Relaxed structures: Fm-3m Pt(110) on Cmcm HfTe5(010)

5 cells of Pt(110) on 1 of HfTe5(010), with [001] along [100]; the film is strained by +1.5% and −1.5% in the plane and +0.1% along its normal. The learned potential PET-MAD placed the film on the substrate, for up to three pairs of terminations. DFT then relaxed up to 6 Å on each side of the interface, with the rest of the substrate held and the rest of the film rigid, and the same atoms of each slab alone.

The interface (Hf4Pt45Te20), relaxed in r2SCAN+rVV10:
69
Lattice="3.9945 0 0 0 13.7101 0 0 0 38.4" pbc="T T F"
Te 1.994 2.042 6.963
Te 1.99 4.798 6.953
Te 3.994 10.295 8.29
Hf 3.989 3.43 8.643
Te 1.992 7.726 8.987
Te 1.989 12.84 8.988
Te 3.992 0.887 10.185
Te 3.987 5.972 10.184
Hf 1.999 10.283 10.496
Te 1.993 3.442 10.835
Te 0 8.903 12.179
Te 0 11.662 12.179
Te 0 2.048 14.286
Te 0 4.807 14.286
Te 2 10.597 15.449
Hf 1.997 3.515 15.944
Te 0 8.102 15.883
Te 0 13.171 16.424
Te 1.997 6.229 17.019
Hf 0.004 10.492 17.525
Te 1.992 1.285 18.065
Te 3.994 3.982 18.137
Te 2.001 8.477 19.251
Te 2.003 12.007 19.271
Pt 3.989 2.002 19.919
Pt 0.004 10.216 20.285
Pt 0.004 7.377 20.538
Pt 0.004 4.726 20.584
Pt 0.005 13.13 20.596
Pt 2 3.299 21.691
Pt 2.002 0.677 21.827
Pt 2.001 6.079 21.886
Pt 2.002 8.877 21.93
Pt 2.002 11.602 21.923
Pt 0.004 2.029 23.123
Pt 0.004 4.709 23.252
Pt 0.005 7.453 23.318
Pt 0.005 10.238 23.273
Pt 0.005 13.022 23.336
Pt 2.003 0.673 24.645
Pt 2.002 3.367 24.607
Pt 2.002 8.858 24.649
Pt 2.002 6.095 24.665
Pt 2.002 11.612 24.651
Pt 0.005 2.007 26.041
Pt 0.005 4.749 26.041
Pt 0.005 7.491 26.041
Pt 0.005 10.233 26.041
Pt 0.005 12.976 26.041
Pt 2.003 0.635 27.405
Pt 2.003 3.377 27.405
Pt 2.003 6.119 27.405
Pt 2.003 8.861 27.405
Pt 2.003 11.603 27.405
Pt 0.007 2.005 28.782
Pt 0.007 4.747 28.782
Pt 0.007 7.489 28.782
Pt 0.007 10.231 28.782
Pt 0.007 12.973 28.782
Pt 2.008 0.631 30.29
Pt 2.008 3.373 30.29
Pt 2.008 6.115 30.29
Pt 2.008 8.857 30.29
Pt 2.008 11.599 30.29
Pt 0.012 2 31.453
Pt 0.012 4.742 31.453
Pt 0.012 7.484 31.453
Pt 0.012 10.226 31.453
Pt 0.012 12.968 31.453

The strained slab of Fm-3m Pt(110) alone (Pt45), relaxed in r2SCAN+rVV10:
45
Lattice="3.9945 0 0 0 13.7101 0 0 0 24" pbc="T T F"
Pt 0.012 1.992 6.617
Pt 0.012 4.734 6.617
Pt 0.012 7.476 6.617
Pt 0.012 10.218 6.617
Pt 0.012 12.96 6.617
Pt 2.009 0.627 7.766
Pt 2.009 3.369 7.767
Pt 2.009 6.111 7.766
Pt 2.009 8.853 7.766
Pt 2.009 11.595 7.766
Pt 0.01 2.013 9.273
Pt 0.01 4.755 9.273
Pt 0.01 7.497 9.273
Pt 0.01 10.239 9.273
Pt 0.01 12.981 9.273
Pt 2.006 0.649 10.616
Pt 2.006 3.391 10.616
Pt 2.006 6.133 10.616
Pt 2.006 8.875 10.616
Pt 2.006 11.617 10.616
Pt 0.009 2.022 12.008
Pt 0.009 4.764 12.008
Pt 0.009 7.506 12.008
Pt 0.009 10.248 12.008
Pt 0.009 12.99 12.008
Pt 2.006 0.65 13.372
Pt 2.006 3.392 13.372
Pt 2.006 6.134 13.372
Pt 2.006 8.876 13.372
Pt 2.006 11.618 13.372
Pt 0.01 2.02 14.75
Pt 0.01 4.762 14.75
Pt 0.01 7.504 14.75
Pt 0.01 10.246 14.75
Pt 0.01 12.988 14.75
Pt 2.011 0.645 16.258
Pt 2.011 3.387 16.258
Pt 2.011 6.129 16.258
Pt 2.011 8.872 16.258
Pt 2.011 11.614 16.258
Pt 0.016 2.015 17.421
Pt 0.016 4.757 17.421
Pt 0.016 7.499 17.421
Pt 0.016 10.241 17.421
Pt 0.016 12.983 17.421
